Relaxed surfaces of ZnGeSb2 (I-42d)

Miller indices refer to the conventional cell with roughly a = 6.1 Å, c = 12.1 Å. A slab's termination, or an adsorbate's site, needn't be the most stable one. Unless it was free, the lattice is the bulk crystal's, which may come from another functional.

A (101) slab (6 Ge, 12 Sb and 6 Zn atoms), relaxed in PBEsol with the first 10 atoms held:
24
Lattice="6.0902 0 0 -3.0451 6.7771 0 0 0 29.9222" pbc="T T F"
Zn 3.045 4.041 11.901
Sb 1.557 2.004 12.581
Zn 0 6.745 13.261
Sb -1.523 4.724 13.91
Ge 0 2.672 14.621
Sb 4.533 0.636 15.301
Ge 3.045 5.377 15.981
Sb 1.523 3.325 16.692
Zn 3.045 1.304 17.341
Sb -1.488 6.045 18.022
Sb 2.024 5.355 7.246
Zn 2.56 2.96 8.187
Sb 1.283 0.455 8.363
Ge 0.117 5.42 9.117
Sb 4.592 3.321 9.833
Ge -0.003 1.253 10.557
Sb 1.474 6.039 11.299
Zn -0.062 3.941 18.706
Sb 4.44 1.984 19.418
Ge 3.025 6.761 20.038
Sb 1.692 4.504 20.61
Ge 3.28 2.63 21.791
Zn -0.07 5.849 21.846
Sb 1.225 0.849 22.239

A (101) slab (12 Ge, 24 Sb and 12 Zn atoms), relaxed in PBEsol with the first 22 atoms held:
48
Lattice="7.4297 0 0 -2.4376 11.1103 0 0 0 30.6023" pbc="T T F"
Zn 4.934 1.122 11.901
Zn 0 6.677 11.901
Sb 3.686 3.314 12.581
Sb -1.248 8.869 12.581
Zn 1.219 2.791 13.261
Zn 3.715 8.346 13.261
Sb 0 5.008 13.91
Sb 2.496 10.563 13.91
Ge 4.934 4.46 14.621
Ge 0 10.015 14.621
Sb 1.218 1.16 15.301
Sb 3.714 6.715 15.301
Ge 6.152 0.574 15.981
Ge 1.219 6.129 15.981
Sb 4.905 2.804 16.692
Sb -0.029 8.359 16.692
Zn 2.438 2.243 17.341
Zn 4.934 7.798 17.341
Sb 1.19 4.435 18.022
Sb 3.686 9.99 18.022
Zn 6.152 3.912 18.702
Zn 1.219 9.467 18.702
Sb 1.58 7.003 7.278
Sb 5.117 9.549 8.292
Zn -0.77 7.425 8.388
Zn 3.353 2.082 8.52
Sb 2.042 4.353 8.598
Ge -0.412 3.093 8.868
Ge 2.683 8.675 9.063
Sb 1.307 10.975 9.844
Sb 6.144 5.413 9.948
Ge -1.278 10.569 10.518
Ge 3.622 5.103 10.638
Sb -0.003 1.767 11.191
Sb 2.434 7.331 11.324
Sb 4.899 6.138 19.272
Sb 2.597 0.663 19.414
Ge 0.085 0.032 20.006
Ge 2.467 5.523 20.055
Sb 6.158 2.202 20.714
Sb 0.969 7.649 20.677
Ge 5.842 7.153 21.504
Ge 3.76 1.359 21.778
Zn 2.789 8.864 21.965
Sb 2.757 3.924 22.166
Sb 5.18 9.665 22.252
Zn -0.146 3.911 22.385
Sb 5.222 5.337 23.371

A (112) slab (6 Ge, 12 Sb and 6 Zn atoms), relaxed in PBEsol with the first 8 atoms held:
24
Lattice="7.4297 0 0 0 8.6128 0 0 0 22.1956" pbc="T T F"
Sb 2.496 4.282 10.649
Sb 6.21 6.484 10.649
Sb 2.467 0.024 10.689
Sb 6.182 2.129 10.689
Zn 0 0 11.546
Zn 3.715 2.153 11.546
Ge 0 4.306 11.546
Ge 3.715 6.46 11.546
Sb 5.182 0.183 6.883
Sb 1.467 1.97 6.883
Sb 5.305 4.477 7.792
Sb 1.59 6.289 7.792
Zn 2.779 3.939 7.975
Zn 6.494 6.827 7.975
Ge 6.524 2.16 8.065
Ge 2.809 8.606 8.065
Sb 7.153 0.151 14.152
Sb 3.438 2.002 14.152
Sb 7.365 4.236 14.199
Sb 3.65 6.53 14.199
Zn 4.772 4.19 14.414
Zn 1.058 6.576 14.414
Ge 4.794 0.042 15.412
Ge 1.079 2.111 15.412

A (001) slab (12 Ge, 24 Sb and 12 Zn atoms), relaxed in PBEsol with the first 24 atoms held:
48
Lattice="8.6128 0 0 0 8.6128 0 0 0 30.9296" pbc="T T F"
Zn 2.153 2.153 11.681
Ge 6.46 2.153 11.681
Ge 2.153 6.46 11.681
Zn 6.46 6.46 11.681
Sb 4.282 2.129 13.194
Sb 0.024 2.178 13.194
Sb 8.588 6.435 13.194
Sb 4.331 6.484 13.194
Ge 0 0 14.708
Zn 4.306 0 14.708
Zn 0 4.306 14.708
Ge 4.306 4.306 14.708
Sb 6.435 0.024 16.222
Sb 2.129 4.331 16.222
Sb 6.484 4.282 16.222
Sb 2.178 8.588 16.222
Ge 2.153 2.153 17.735
Zn 6.46 2.153 17.735
Zn 2.153 6.46 17.735
Ge 6.46 6.46 17.735
Sb 8.588 2.129 19.249
Sb 4.331 2.178 19.249
Sb 4.282 6.435 19.249
Sb 0.024 6.484 19.249
Sb 0.731 2.145 7.202
Sb 3.576 2.169 7.21
Sb 5.039 6.446 7.223
Sb 7.879 6.48 7.228
Zn 0.003 0.017 8.595
Ge 4.306 0.006 8.641
Ge 0 4.304 8.64
Zn 4.305 4.303 8.597
Sb 6.496 0.013 10.161
Sb 2.187 4.319 10.163
Sb 6.425 4.294 10.163
Sb 2.118 8.599 10.163
Ge 4.224 0.001 20.723
Zn 4.324 4.301 20.813
Ge 8.591 4.337 20.791
Zn 8.572 8.61 20.771
Sb 6.395 0.161 22.289
Sb 2.156 4.619 22.294
Sb 2.084 8.502 22.33
Sb 6.512 4.654 22.466
Ge 5.247 2.454 22.895
Zn 2.768 2.262 23.016
Zn 4.848 6.74 23.218
Ge 2.553 6.564 24.131

A (110) slab (6 Ge, 12 Sb and 6 Zn atoms), relaxed in PBEsol:
24
Lattice="7.4297 0 0 -2.4376 7.0185 0 0 0 25.0947" pbc="T T F"
Sb 3.659 2.66 6.739
Sb -1.267 6.236 7.083
Ge 3.49 0.299 7.704
Zn 5.846 3.675 7.709
Zn 2.675 3.318 9.108
Sb 0.138 2.615 9.349
Sb 2.558 5.97 9.34
Ge -2.408 6.975 9.354
Sb 3.839 2.576 11.354
Zn 1.318 6.979 11.447
Ge -1.09 3.466 11.545
Sb -1.137 6.127 11.529
Ge 2.625 3.466 13.549
Sb 2.578 6.127 13.566
Zn -2.397 6.979 13.648
Sb 0.124 2.576 13.741
Sb 3.853 2.615 15.746
Ge 1.307 6.975 15.74
Sb -1.157 5.97 15.754
Zn -1.04 3.318 15.986
Ge 7.205 0.299 17.391
Zn 2.131 3.675 17.385
Sb 2.447 6.236 18.011
Sb -0.056 2.66 18.356

A (116) slab (12 Ge, 24 Sb and 12 Zn atoms), relaxed in PBEsol with the first 16 atoms held:
48
Lattice="8.6128 0 0 0 14.2675 0 0 0 23.8843" pbc="T T F"
Zn 0 6.469 10.795
Ge 4.306 6.469 10.795
Zn 2.153 13.602 10.795
Ge 6.46 13.602 10.795
Sb 6.435 1.949 11.241
Sb 4.331 9.083 11.241
Sb 2.178 1.905 11.262
Sb 8.588 9.039 11.262
Ge 0 2.569 12.622
Zn 4.306 2.569 12.622
Ge 2.153 9.703 12.622
Zn 6.46 9.703 12.622
Sb 4.282 5.139 13.089
Sb 0.024 5.183 13.069
Sb 2.129 12.317 13.069
Sb 6.484 12.273 13.089
Sb 0.051 2.974 7.258
Sb 2.102 10.108 7.258
Sb 4.284 2.828 7.465
Sb 6.482 9.961 7.465
Ge 5.354 0.533 7.808
Zn 7.868 0.617 7.846
Ge 5.412 7.667 7.808
Zn 2.898 7.751 7.846
Ge 2.087 3.166 8.91
Zn 6.584 3.19 8.868
Ge 0.066 10.3 8.91
Zn 4.182 10.324 8.868
Sb 2.12 5.803 9.427
Sb 6.483 5.826 9.408
Sb 0.034 12.937 9.427
Sb 4.283 12.96 9.408
Ge 6.428 5.612 14.502
Zn 2.156 5.722 14.521
Ge 4.338 12.746 14.502
Zn 8.61 12.856 14.521
Sb 4.558 1.103 14.826
Sb 6.208 8.237 14.826
Sb 0.11 1.268 14.98
Sb 2.043 8.402 14.98
Ge 2.453 2.288 15.714
Ge 8.313 9.421 15.714
Zn 6.565 2.435 15.884
Zn 4.201 9.568 15.884
Sb 2.928 4.559 16.814
Sb 7.838 11.692 16.814
Sb 5.802 4.659 16.922
Sb 4.964 11.793 16.922

A (114) slab (10 Ge, 20 Sb and 10 Zn atoms), relaxed in PBEsol with the first 16 atoms held:
40
Lattice="8.6128 0 0 4.3064 10.5279 0 0 0 25.4524" pbc="T T F"
Ge 4.306 6.964 10.869
Zn 8.613 6.964 10.869
Sb 4.331 9.615 10.855
Sb 8.588 9.576 10.883
Sb 2.178 2.55 12.121
Sb 6.435 2.59 12.093
Zn 6.46 10.466 12.107
Ge 10.766 10.466 12.107
Zn 4.306 3.441 13.345
Ge 8.613 3.441 13.345
Sb 8.637 6.092 13.331
Sb 4.282 6.053 13.359
Ge 6.46 6.943 14.584
Zn 10.766 6.943 14.584
Sb 6.435 9.595 14.57
Sb 10.79 9.555 14.598
Sb 10.518 10.155 6.793
Sb 6.308 10.224 6.988
Zn 11.306 7.935 7.783
Ge 5.185 8.068 7.799
Sb 3.705 2.669 8.005
Ge 4.204 0.086 8.436
Zn 8.273 0.063 8.399
Zn 5.698 3.932 9.045
Sb 7.902 2.524 9.36
Sb 6.456 6.394 9.449
Sb 10.705 6.136 9.606
Ge 1.814 3.471 9.685
Sb 4.214 2.511 15.778
Sb 8.653 2.528 15.859
Zn 4.291 10.409 15.857
Ge 8.655 10.386 15.864
Zn 6.403 3.607 16.551
Sb 10.527 5.716 16.938
Sb 6.351 6.17 17.149
Ge 2.16 3.082 17.43
Ge 3.921 7.189 17.614
Zn 8.645 7.344 17.737
Sb 12.12 9.626 18.307
Sb 9.251 9.749 18.399

A (100) slab (8 Ge, 16 Sb and 8 Zn atoms), relaxed in PBEsol:
32
Lattice="6.0902 0 0 0 12.1088 0 0 0 26.5292" pbc="T T F"
Sb 4.815 11.391 7.121
Sb 0.764 1.34 7.269
Ge 2.891 0.255 8.755
Ge 5.548 3.205 8.824
Zn 5.655 9.654 8.872
Zn 3.824 5.049 9.133
Sb 4.659 7.469 10.021
Sb 1.493 4.318 10.159
Sb 1.608 10.523 10.19
Sb 4.41 1.539 10.508
Zn 6.088 12.017 11.643
Ge 0.132 6.031 11.676
Ge 3.146 8.963 11.689
Zn 2.908 3.051 11.941
Sb 1.404 1.44 13.263
Sb 4.552 4.558 13.269
Sb 1.641 7.494 13.266
Sb 4.583 10.613 13.261
Zn 0.137 9.106 14.588
Ge 5.989 2.909 14.84
Zn 3.047 5.963 14.886
Ge 2.913 12.085 14.853
Sb 4.725 7.593 16.021
Sb 1.437 4.469 16.339
Sb 1.552 10.373 16.37
Sb 4.477 1.414 16.508
Zn 5.312 11.104 17.397
Zn 3.481 3.599 17.657
Ge 3.587 9.259 17.705
Ge 0.154 6.309 17.774
Sb 2.281 7.394 19.26
Sb 4.32 5.337 19.408

A (211) slab (8 Ge, 16 Sb and 8 Zn atoms), relaxed in PBEsol with the first 12 atoms held:
32
Lattice="7.4297 0 0 -0.0585 11.3744 0 0 0 24.6068" pbc="T T F"
Zn 6.152 5.681 10.462
Sb 3.685 6.484 10.764
Zn 4.934 1.618 11.126
Sb 2.466 2.402 11.473
Ge 3.656 8.929 11.79
Sb 1.161 9.75 12.152
Ge 2.438 4.866 12.454
Sb 7.372 5.705 12.772
Zn 1.219 0.802 13.119
Sb 6.181 1.605 13.421
Zn 7.371 8.114 13.783
Sb 4.904 8.898 14.13
Sb 2.635 4.15 7.397
Ge 5.261 4.663 7.574
Sb 0.883 0.135 7.917
Sb 7.001 7.273 8.487
Zn 3.142 10.78 8.578
Zn 1.857 6.18 8.851
Ge 1.322 2.55 9.095
Sb 6.199 3.184 9.495
Ge 0.055 9.602 9.703
Sb 5.042 10.552 10.225
Ge 6.148 3.988 14.527
Sb 3.607 4.962 14.852
Ge 5.015 11.373 15.122
Zn 3.042 7.544 15.326
Sb 2.616 0.871 15.39
Zn 1.942 3.304 15.987
Sb 0.751 8.021 16.383
Ge 0.921 10.576 16.436
Sb 7.01 3.441 17.016
Sb 6.398 0.619 17.378

A (213) slab (10 Ge, 20 Sb and 10 Zn atoms), relaxed in PBEsol with the first 15 atoms held:
40
Lattice="7.4297 0 0 2.4961 13.3873 0 0 0 25.2735" pbc="T T F"
Ge 4.934 7.392 10.796
Sb 7.401 11.796 11.104
Ge 8.649 9.47 11.36
Sb 1.19 0.439 11.655
Zn 4.934 11.548 11.925
Sb 4.933 2.528 12.181
Zn 6.152 0.238 12.489
Sb 1.218 4.653 12.759
Ge 2.438 2.316 13.054
Sb 4.905 6.72 13.361
Ge 6.152 4.394 13.618
Sb 8.62 8.751 13.913
Zn 2.438 6.472 14.183
Sb 4.933 10.839 14.439
Zn 6.152 8.55 14.747
Sb 6.259 11.168 6.729
Sb 2.442 13.031 7.519
Sb 3.778 1.599 8.198
Zn 6.911 9.232 8.159
Zn 4.086 11.103 8.202
Ge 7.465 12.649 8.594
Sb 3.927 5.816 8.97
Ge 1.321 1.245 9.142
Sb 7.439 3.501 9.541
Zn 4.812 3.48 9.732
Sb 7.468 7.54 9.984
Zn 1.671 5.386 10.114
Sb 3.718 9.762 10.439
Sb 8.44 12.923 15.004
Ge 2.397 10.665 15.293
Sb 2.537 1.457 15.594
Zn 7.384 1.505 15.87
Sb 6.366 3.882 16.219
Ge 6.102 12.451 16.29
Zn 3.812 3.558 16.406
Sb 2.485 5.738 16.746
Ge 3.875 7.964 17.14
Sb 6.693 8.151 17.313
Sb 1.894 9.637 17.718
Ge 7.526 5.643 17.937

A (102) slab (10 Ge, 20 Sb and 10 Zn atoms), relaxed in PBEsol:
40
Lattice="6.0902 0 0 0 17.1751 0 0 0 22.916" pbc="T T F"
Sb 1.424 12.957 6.773
Sb 1.328 8.59 6.855
Sb 1.538 17.17 7.012
Sb 1.448 4.171 7.054
Zn 2.637 6.473 7.584
Zn 2.604 10.749 7.569
Ge 2.682 14.937 7.76
Ge 2.814 2.094 7.866
Sb 4.728 10.793 9.12
Ge 0.161 8.609 9.192
Zn 0.302 12.851 9.188
Ge 0.079 4.341 9.33
Sb 4.623 6.494 9.268
Zn 0.156 17.067 9.302
Sb 4.736 14.933 9.381
Sb 4.788 2.072 9.512
Ge 3.239 10.77 11.329
Zn 3.085 6.483 11.384
Sb 1.624 8.643 11.438
Zn 3.085 2.08 11.532
Sb 1.669 4.281 11.458
Sb 1.614 12.869 11.458
Sb 1.624 17.094 11.478
Ge 3.239 14.967 11.587
Sb 4.788 6.491 13.404
Sb 4.736 10.805 13.535
Sb 4.623 2.069 13.648
Ge 0.079 4.221 13.586
Zn 0.156 8.67 13.613
Zn 0.302 12.886 13.728
Ge 0.161 17.128 13.724
Sb 4.728 14.944 13.796
Ge 2.814 6.468 15.05
Ge 2.682 10.8 15.156
Zn 2.637 2.089 15.332
Zn 2.604 14.988 15.346
Sb 1.448 4.392 15.862
Sb 1.538 8.568 15.904
Sb 1.424 12.78 16.143
Sb 1.328 17.147 16.061

A (111) slab (12 Ge, 24 Sb and 12 Zn atoms), relaxed in PBEsol with the first 20 atoms held:
48
Lattice="8.6128 0 0 -4.3064 12.8518 0 0 0 25.9681" pbc="T T F"
Zn 2.153 2.131 10.713
Ge 6.46 2.131 10.713
Sb -2.129 9.975 11.243
Sb 2.129 9.991 11.197
Zn 0 11.409 11.728
Ge 4.306 11.409 11.728
Sb 4.331 6.417 12.212
Sb -0.024 6.401 12.258
Zn -2.153 7.835 12.742
Ge 2.153 7.835 12.742
Sb 2.129 2.843 13.226
Sb 6.484 2.827 13.272
Zn 0 4.261 13.756
Ge 4.306 4.261 13.756
Sb 0.024 12.122 14.241
Sb 4.282 12.105 14.286
Ge 2.153 0.688 14.771
Zn 6.46 0.688 14.771
Sb -2.178 8.548 15.255
Sb 2.178 8.532 15.301
Sb 2.01 11.446 6.67
Sb -2.232 11.24 6.953
Sb -0.698 7.635 7.878
Zn 1.26 9.337 8.037
Ge -0.016 12.211 7.99
Zn 4.146 12.187 7.966
Ge -2.593 9.314 8.759
Sb 6.333 4.241 9.036
Sb 3.518 8.295 9.004
Sb 2.019 4.348 9.311
Ge -0.191 5.728 9.686
Zn 4.186 5.705 9.703
Sb 0.022 0.704 10.163
Sb 4.276 0.7 10.245
Ge -0.018 9.959 15.767
Zn 4.324 10.011 15.885
Sb -0.196 4.86 16.302
Sb 4.422 5.067 16.314
Zn 2.033 6.114 16.262
Ge -2.104 6.593 17.14
Zn 4.363 2.63 17.226
Sb 2.093 1.395 17.324
Sb 6.643 1.427 17.304
Zn -2.157 11.766 18.13
Ge 2.334 11.814 18.131
Ge 0.066 2.949 18.204
Sb 0.107 10.41 18.359
Sb 4.344 10.279 18.534

A (103) slab (8 Ge, 16 Sb and 8 Zn atoms), relaxed in PBEsol with the first 12 atoms held:
32
Lattice="6.0902 0 0 -3.0451 10.9594 0 0 0 27.3363" pbc="T T F"
Ge 3.045 4.151 11.346
Sb 1.523 6.285 11.747
Zn 3.045 8.362 12.187
Sb 1.557 10.467 12.607
Zn 0 1.613 13.028
Sb 4.568 3.689 13.467
Ge 0 5.823 13.869
Sb -1.557 7.929 14.289
Ge 0 10.034 14.71
Sb 1.523 1.209 15.112
Zn 3.045 3.285 15.551
Sb 1.557 5.391 15.972
Sb 1.338 7.293 7.279
Sb 4.377 0.333 8.173
Ge 1.823 4.859 8.197
Ge 2.769 9.114 8.425
Zn -0.405 2.4 9.101
Sb 4.373 4.706 9.104
Zn 0.064 6.628 9.584
Sb -1.418 8.725 10.155
Ge 0.017 10.952 10.483
Sb 1.449 2.071 10.898
Zn 3.114 7.446 16.434
Sb 1.488 9.493 16.863
Ge 0.023 0.699 17.283
Sb 4.643 2.868 17.608
Ge 0.086 5.02 18.114
Zn -0.588 9.412 18.576
Sb -1.807 6.825 18.685
Zn 2.595 2.651 19.217
Sb 1.19 0.455 19.625
Sb 2.103 5.159 19.918
